Relaxed crystal structures

Sr3Hf2O7 (I4/mmm), relaxed in r2SCAN:
{"group": "I4/mmm", "cell": {"a": 4.108, "c": 20.902}, "sites": [["Sr", "2a", 0, 0, 0], ["Sr", "4e", 0, 0, 0.1865], ["Hf", "4e", 0, 0, 0.4004], ["O", "2b", 0, 0, 0.5], ["O", "4e", 0, 0, 0.3014], ["O", "8g", 0, 0.5, 0.0979]]}

Ba3Hf2Se7 (I4/mmm), relaxed in r2SCAN:
{"group": "I4/mmm", "cell": {"a": 5.197, "c": 26.707}, "sites": [["Ba", "2a", 0, 0, 0], ["Ba", "4e", 0, 0, 0.1805], ["Hf", "4e", 0, 0, 0.3991], ["Se", "2b", 0, 0, 0.5], ["Se", "4e", 0, 0, 0.3012], ["Se", "8g", 0, 0.5, 0.096]]}
